Relaxed surfaces of Pb2AsTe4 (C2/m)

Miller indices refer to the conventional cell with roughly a = 16.3 Å, b = 4.2 Å, c = 7.4 Å, beta = 116.9°. A slab's termination, or an adsorbate's site, needn't be the most stable one. Unless it was free, the lattice is the bulk crystal's, which may come from another functional.

A (51-1) slab (5 As, 10 Pb and 20 Te atoms), relaxed in r2SCAN+rVV10 with the first 14 atoms held:
35
Lattice="8.6676 0 0 0.3946 10.314 0 0 0 27.2124" pbc="T T F"
Te 6.64 2.069 12.301
Te 2.176 1.906 12.367
Pb 6.874 5.356 12.541
As 0 0 12.608
Pb 2.188 4.958 12.674
Te 6.886 8.408 12.848
Te 2.422 8.245 12.914
Te 4.591 4.731 14.846
Te 8.795 4.568 14.912
Pb 4.825 8.018 15.086
As 6.618 2.662 15.153
Pb 8.806 7.62 15.219
Te 4.442 0.756 15.394
Te 8.646 0.593 15.46
Te 2.118 6.969 7.267
Pb 2.857 10.062 7.409
Pb 6.991 10.132 7.437
Te 2.385 3.047 7.588
As 4.011 5.127 7.629
Te 6.608 2.738 7.778
Te 4.854 9.548 9.518
Te 0.573 9.799 9.468
Pb 0.24 2.702 9.897
As 2.285 7.509 10.013
Pb 4.394 2.245 10.059
Te 4.435 5.668 10.178
Te 0.248 5.774 10.311
Pb 2.172 2.411 16.635
As 5.156 5.155 17.487
Te 6.659 7.289 17.597
Te 2.275 8.66 17.556
Te 7.066 2.962 17.922
Pb 5.58 0.254 18.14
Te 2.781 6.194 18.578
Te 2.653 0.525 19.156

A (312) slab (12 As, 24 Pb and 48 Te atoms), relaxed in r2SCAN+rVV10 with the first 30 atoms held:
84
Lattice="11.332 0 0 4.5864 19.8508 0 0 0 26.5584" pbc="T T F"
As 6.27 3.92 11.256
As 8.563 13.846 11.256
Te 1.47 2.178 11.601
Te 3.764 12.103 11.601
Te 7.07 6.681 11.731
Te 9.363 16.606 11.731
Pb 5.232 9.344 11.999
Pb 7.526 19.269 11.999
Pb 10.442 0.456 12.537
Pb 12.735 10.382 12.537
Te 8.605 3.12 12.804
Te 10.898 13.045 12.804
Te 2.872 7.622 12.934
Te 5.165 17.548 12.934
As 9.405 5.88 13.279
As 11.698 15.806 13.279
Te 4.605 4.138 13.624
Te 6.898 14.063 13.624
Te 10.205 8.641 13.755
Te 12.498 18.566 13.755
Pb 6.074 1.379 14.022
Pb 8.367 11.304 14.022
Pb 2.245 2.417 14.56
Pb 4.538 12.342 14.56
Te 11.739 5.08 14.827
Te 14.033 15.005 14.827
Te 6.007 9.582 14.957
Te 8.3 19.508 14.957
As 12.54 7.84 15.302
As 14.833 17.766 15.302
Te 8.924 7.804 7.427
Te 11.695 17.274 7.432
As 0.301 0.34 7.622
Te 1.226 2.779 7.582
Te 2.563 10.833 7.928
Pb 10.089 5.004 8.038
Pb 12.637 14.57 8.344
Pb 9.044 16.353 8.538
Pb 6.519 6.464 8.592
Te 4.572 9.095 8.645
Te 7.501 3.641 8.705
Te 9.874 13.5 8.761
Te 6.941 19.035 8.75
Te 9.709 0.357 9.476
As 3.106 2.209 9.488
Te 11.803 10.185 9.588
As 5.557 12.186 9.595
Te 3.893 4.735 9.664
Te 6.301 14.708 9.722
Pb 2.101 7.314 10.031
Pb 4.417 17.319 10.026
Pb 11.916 18.222 10.338
Pb 9.457 8.183 10.355
Te 7.724 11.142 10.695
Te 11.031 5.581 10.829
Te 5.571 1.169 10.857
Te 13.411 15.545 11.061
Te 7.692 6.141 15.497
Te 10.945 0.666 15.701
Te 10.072 16.105 15.73
Te 13.379 10.544 15.864
Pb 9.186 3.464 16.221
Pb 11.646 13.503 16.203
Pb 5.354 4.367 16.532
Pb 7.669 14.372 16.528
Te 3.47 6.978 16.836
Te 5.877 16.95 16.894
As 4.214 9.499 16.963
Te 9.299 11.501 16.97
Te 6.807 1.478 17.082
As 6.665 19.476 17.07
Te 2.83 2.651 17.808
Te 11.228 8.186 17.797
Te 5.198 12.591 17.914
Te 13.601 18.045 17.853
Pb 12.058 5.333 18.021
Pb 14.584 15.222 17.966
Pb 8.466 7.115 18.214
Pb 11.013 16.682 18.52
Te 7.208 10.852 18.631
As 4.883 1.495 18.937
Te 8.545 18.907 18.976
Te 9.407 4.412 19.126
Te 12.179 13.882 19.132

A (11-1) slab (4 As, 8 Pb and 16 Te atoms), relaxed in r2SCAN+rVV10 with the first 12 atoms held:
28
Lattice="8.2612 0 0 -3.8815 7.4796 0 0 0 29.0797" pbc="T T F"
Pb 6.228 3.862 11.989
As 1.075 1.745 12.085
Pb 0.301 7.109 12.181
Te 3.539 2.652 13.347
Te -2.606 6.586 13.277
Te -0.314 2.583 14.505
Te 1.95 6.13 14.575
Pb -0.958 5.607 15.672
As 2.15 3.491 15.767
Pb 5.258 1.374 15.863
Te 2.35 0.851 16.96
Te 4.614 4.398 17.03
Te -0.03 2.619 6.897
Pb 5.371 2 8.097
As 0.412 0.492 8.371
Pb -0.527 5.294 8.406
Te 4.926 4.658 9.27
Te 2.617 1.019 9.685
Te 6.96 0.724 10.422
Te 0.909 4.394 10.864
Te 0.774 4.323 18.144
Te 6.863 0.811 18.483
As 3.096 4.945 19.188
Pb 3.736 0.125 19.512
Pb 6.266 3.556 19.783
Te 3.461 2.869 20.822
Te 7.2 0.525 21.239
Te -2.62 6.571 21.193

A (11-1) slab (6 As, 12 Pb and 24 Te atoms), relaxed in r2SCAN+rVV10 with the first 12 atoms held:
42
Lattice="8.2612 0 0 -3.8815 7.4796 0 0 0 36.4447" pbc="T T F"
Pb -0.958 5.607 15.672
As 2.15 3.491 15.767
Pb 5.258 1.374 15.863
Te 2.35 0.851 16.96
Te 4.614 4.398 17.03
Te 0.761 4.329 18.187
Te 6.906 0.395 18.257
As 3.225 5.236 19.45
Pb 0.117 7.352 19.354
Pb 6.333 3.12 19.545
Te 3.425 2.597 20.642
Te -2.572 6.143 20.712
Te 0.137 2.804 6.782
Pb 5.391 2.117 7.774
As 0.605 0.713 8.232
Pb -0.442 5.577 8.235
Te 5.021 4.784 9.03
Te 2.816 1.121 9.613
Te 6.934 0.804 10.074
Te 0.974 4.439 10.599
Pb -1.817 3.661 11.509
Pb 0.562 6.996 12.07
As 1.365 1.674 12.385
Te -2.35 6.511 13.025
Te 3.572 2.753 13.333
Te -0.243 2.549 14.414
Te 1.996 6.113 14.608
Te 1.818 5.951 21.889
Te -0.45 2.192 22.164
As 3.986 7.083 22.851
Pb 4.879 1.695 23.134
Pb -1.285 5.116 23.452
Te 4.382 4.227 24.625
Te 2.346 0.409 24.883
Te 6.563 0.072 25.492
Te 0.613 4.01 25.906
As 0.504 0.596 26.81
Pb 5.901 3.21 26.98
Pb -0.009 6.846 27.356
Te -2.845 5.989 28.317
Te 1.125 3.76 28.631
Te 3.401 2.288 28.775

A (20-1) slab (2 As, 4 Pb and 8 Te atoms), relaxed in r2SCAN+rVV10:
14
Lattice="4.2145 0 0 2.1073 8.159 0 0 0 24.6502" pbc="T T F"
Te 4.215 7.457 7.114
Te 4.218 2.646 7.548
Pb 2.109 4.918 7.523
As 4.215 0.167 8.838
Te 2.104 5.725 10.402
Pb 4.213 3.469 10.677
Te 2.108 1.009 10.791
Te 4.214 3.465 13.859
Pb 2.109 1.005 13.973
Te 2.11 6.908 14.248
As 2.107 4.307 15.813
Te 2.104 1.828 17.102
Pb 2.106 7.716 17.127
Te 4.214 5.176 17.536

A (312) slab (6 As, 12 Pb and 24 Te atoms), relaxed in r2SCAN+rVV10 with the first 16 atoms held:
42
Lattice="10.1869 0 0 -2.551 11.0411 0 0 0 26.2132" pbc="T T F"
Te 2.178 9.511 10.911
As 4.956 5.226 11.256
Te 7.734 0.942 11.601
Te 2.086 5.385 11.731
Pb -0.095 2.995 11.999
Pb 7.391 10.071 12.537
Te 5.21 7.681 12.804
Te 2.114 1.083 12.934
As 2.34 7.84 13.279
Te 5.118 3.556 13.624
Te -0.529 7.998 13.755
Pb 7.476 5.608 14.022
Pb 7.327 1.643 14.56
Te 2.595 10.295 14.827
Te -0.502 3.696 14.957
As -0.275 10.453 15.302
Te 0.546 6.988 7.452
Te 7.108 0.54 7.627
As 9.695 0.148 7.662
Pb 3.006 8.69 8.155
Pb 2.406 4.929 8.6
Te 0.19 2.429 8.701
Te 4.973 6.512 8.745
As 7.293 2.53 9.497
Te 7.66 9.342 9.541
Te 4.662 2.741 9.704
Pb 2.502 0.396 10.021
Pb -0.098 7.394 10.368
Te 7.783 5.122 10.852
Te 2.436 6.111 15.556
Te 7.097 10.635 15.848
Pb 4.56 8.202 16.206
Pb 4.667 4.222 16.535
Te 2.595 1.817 16.864
As -0.026 1.949 16.95
Te 7.091 6.441 17.033
Te -0.301 9.1 17.828
Te 6.841 2.135 17.876
Pb 2.256 10.564 18.03
Pb 1.295 6.612 18.282
Te 8.177 4.444 18.574
Te 3.716 8.176 19.148

A (112) slab (5 As, 10 Pb and 20 Te atoms), relaxed in r2SCAN+rVV10 with the first 11 atoms held:
35
Lattice="8.2612 0 0 1.1546 11.273 0 0 0 26.4738" pbc="T T F"
Pb 6.885 5.549 11.182
Te 0.343 2.829 11.934
Te 4.195 3.977 12.097
Pb 5.914 1.258 12.848
Te 3.007 0.079 13.143
As 1.731 5.034 13.237
Te 8.717 9.989 13.331
Pb 5.81 8.811 13.625
Te 7.529 6.091 14.377
Te 3.12 7.239 14.54
Pb 4.839 4.519 15.292
Te 7.279 8.538 7.315
Te 7.066 5.83 7.8
Pb 1.866 6.152 8.158
Te 2.572 3.274 8.277
As 5.153 9.606 8.629
Pb 8.009 2.483 8.882
Te 2.291 11.152 9.296
Te 5.14 0.551 9.482
Pb 8.27 9.412 10.425
As 2.691 1.789 10.727
Te 5.016 8.006 10.71
Te 1.488 6.783 11.016
Te 1.975 3.285 15.457
As 9.033 8.279 15.747
Te 6.708 2.062 15.764
Pb 3.454 0.656 16.048
Te 6.584 9.517 16.992
Te 2.326 10.189 17.178
Pb 3.715 7.585 17.591
As 6.571 0.463 17.845
Te 0.891 6.794 18.197
Pb 1.597 3.916 18.316
Te 4.658 4.238 18.673
Te 4.445 1.53 19.159

A (11-1) slab (4 As, 8 Pb and 16 Te atoms), relaxed in r2SCAN+rVV10 with the first 11 atoms held:
28
Lattice="8.2612 0 0 -3.8815 7.4796 0 0 0 29.0542" pbc="T T F"
Te -2.606 6.586 12.085
Te 3.539 2.652 12.155
Te -0.314 2.583 13.312
Te 1.95 6.13 13.383
Pb -0.958 5.607 14.479
As 2.15 3.491 14.575
Pb 5.258 1.374 14.671
Te 2.35 0.851 15.767
Te 4.614 4.398 15.838
Te 0.761 4.329 16.995
Te 6.906 0.395 17.065
Pb -0.629 5.71 7.099
As 0.147 0.099 7.69
Te 4.775 4.957 7.896
Te 2.555 0.923 8.351
Te 0.794 4.473 9.406
Te 6.855 0.857 9.657
Pb 6.229 3.902 10.483
Pb 0.352 7.035 10.957
As 1.156 1.677 11.259
As 2.892 5.524 18.34
Pb 6.284 2.979 18.451
Pb -0.7 7.245 18.54
Te 3.639 2.408 19.901
Te -3.22 6.594 20.235
Te 1.243 5.697 20.473
Te -0.197 1.649 20.834
Pb 5.317 0.858 21.87

A (11-1) slab (6 As, 12 Pb and 24 Te atoms), relaxed in r2SCAN+rVV10 with the first 11 atoms held:
42
Lattice="8.2612 0 0 -3.8815 7.4796 0 0 0 36.4192" pbc="T T F"
Te 2.35 0.851 15.767
Te 4.614 4.398 15.838
Te 0.761 4.329 16.995
Te 6.906 0.395 17.065
Pb 0.117 7.352 18.162
As 3.225 5.236 18.257
Pb 6.333 3.12 18.353
Te 3.425 2.597 19.45
Te -2.572 6.143 19.52
Te -0.28 2.141 20.748
Te 1.837 6.074 20.677
Pb -0.357 5.869 6.999
As 0.4 0.257 7.546
Te 5.017 5.12 7.639
Te 2.798 1.05 8.298
Te 0.91 4.498 9.331
Te 7.026 0.814 9.524
Pb -1.91 3.831 10.284
Pb 0.455 7.051 10.872
As 1.238 1.674 11.209
Te -2.469 6.551 11.913
Te 3.588 2.732 12.172
Te -0.323 2.639 13.123
Te 1.999 6.144 13.38
As 2.208 3.627 14.535
Pb -0.954 5.681 14.472
Pb 5.212 1.389 14.676
Pb 5.199 1.468 21.847
Pb -0.875 4.903 21.843
As 4.565 7.068 22.554
Te 4.412 4.398 23.097
Te 2.548 0.296 23.547
Te 6.751 0.365 24.446
Te 0.476 3.909 24.689
Pb 5.723 3.48 25.755
Pb 0.346 6.528 26.133
As 0.871 1.711 26.156
Te -2.375 5.982 27.478
Te 2.947 2.64 27.632
Te 7.314 1.77 28.083
Te 2.034 5.091 28.453
Pb -0.756 4.393 29.472

A (111) slab (4 As, 8 Pb and 16 Te atoms), relaxed in r2SCAN+rVV10 with the first 14 atoms held:
28
Lattice="8.2612 0 0 2.2296 8.3759 0 0 0 26.1748" pbc="T T F"
As 7.186 2.407 10.498
Te 4.722 3.085 11.897
Pb 3.003 5.906 11.972
Te 5.911 7.119 12.034
Te 7.386 0.101 12.251
Pb 2.033 1.315 12.314
Te 8.575 4.135 12.388
As 6.111 4.814 13.787
Te 3.647 5.492 15.186
Te 2.606 1.15 15.323
Pb 10.189 8.313 15.26
Te 6.311 2.508 15.54
Pb 9.219 3.722 15.602
Te 7.5 6.542 15.676
As 10.405 8.335 7.711
Te 6.987 4.512 8.49
Te 5.814 0.578 8.672
Pb 4.298 3.372 8.765
Te 2.461 5.944 8.838
Te 1.324 1.683 9.052
Pb 5.512 7.041 9.075
As 5.031 7.267 17.071
Pb 6.049 2.605 18.446
Pb 8.249 6.078 18.582
Te 2.728 8.104 18.573
Te 0.814 2.469 18.802
Te 4.409 0.142 19.161
Te 5.338 5.368 19.246
